Relaxed crystal structures

Cs2Cd3Se4 (Ibam), relaxed in HSE06:
{"group": "Ibam", "cell": {"a": 6.517, "b": 12.413, "c": 14.955}, "sites": [["Cs", "8j", 0.2339, 0.3796, 0], ["Cd", "4a", 0, 0, 0.25], ["Cd", "8g", 0, 0.2793, 0.25], ["Se", "16k", 0.218, 0.1342, 0.1463]]}

Na2CdSe2 (P3m1), relaxed in r2SCAN:
{"group": "P3m1", "cell": {"a": 4.531, "c": 7.07}, "sites": [["Na", "1a", 0, 0, 0], ["Se", "1b", "1/3", "2/3", 0.2706], ["Cd", "1c", "2/3", "1/3", 0.4052], ["Na", "1b", "1/3", "2/3", 0.6834], ["Se", "1c", "2/3", "1/3", 0.7836]]}

Na2CdSe2 (P3m1), relaxed in r2SCAN+rVV10:
{"group": "P3m1", "cell": {"a": 4.51, "c": 6.974}, "sites": [["Na", "1a", 0, 0, 0], ["Se", "1b", "1/3", "2/3", 0.2645], ["Cd", "1c", "2/3", "1/3", 0.4016], ["Na", "1b", "1/3", "2/3", 0.6818], ["Se", "1c", "2/3", "1/3", 0.7838]]}

Na2CdSe2 (P21/m), relaxed in r2SCAN+rVV10:
{"group": "P2_1/m", "cell": {"a": 8.027, "b": 4.455, "c": 7.046, "beta": 89.84}, "sites": [["Na", "2e", 0.2605, 0.25, -0.0058], ["Na", "2e", 0.4218, 0.75, 0.3532], ["Cd", "2e", 0.9017, 0.25, 0.3542], ["Se", "2e", 0.9255, 0.25, 0.7464], ["Se", "2e", 0.6, 0.25, 0.2273]]}

Na2CdSe2 (P-3m1), relaxed in r2SCAN+rVV10:
{"group": "P-3m1", "cell": {"a": 4.519, "c": 13.913}, "sites": [["Na", "1a", 0, 0, 0], ["Na", "1b", 0, 0, 0.5], ["Se", "2d", "1/3", "2/3", 0.1232], ["Cd", "2d", "2/3", "1/3", 0.195], ["Na", "2d", "1/3", "2/3", 0.3366], ["Se", "2d", "2/3", "1/3", 0.3836]]}

Na2CdSe2 (Cmc21), relaxed in r2SCAN+rVV10:
{"group": "Cmc2_1", "cell": {"a": 4.275, "b": 16.358, "c": 7.042}, "sites": [["Na", "4a", 0, 0.3046, 0.53], ["Na", "4a", 0, 0.4619, 0.2068], ["Cd", "4a", 0, 0.096, 0.3662], ["Se", "4a", 0, 0.0609, -0.0061], ["Se", "4a", 0, 0.3197, -0.0358]]}

Na2CdSe2 (Pnma), relaxed in r2SCAN+rVV10:
{"group": "Pnma", "cell": {"a": 6.838, "b": 4.284, "c": 16.5}, "sites": [["Na", "4c", 0.7446, 0.75, 0.443], ["Na", "4c", 0.9654, 0.75, 0.2197], ["Cd", "4c", 0.1312, 0.25, 0.3498], ["Se", "4c", 0.7523, 0.25, 0.3106], ["Se", "4c", 0.2461, 0.75, 0.4298]]}
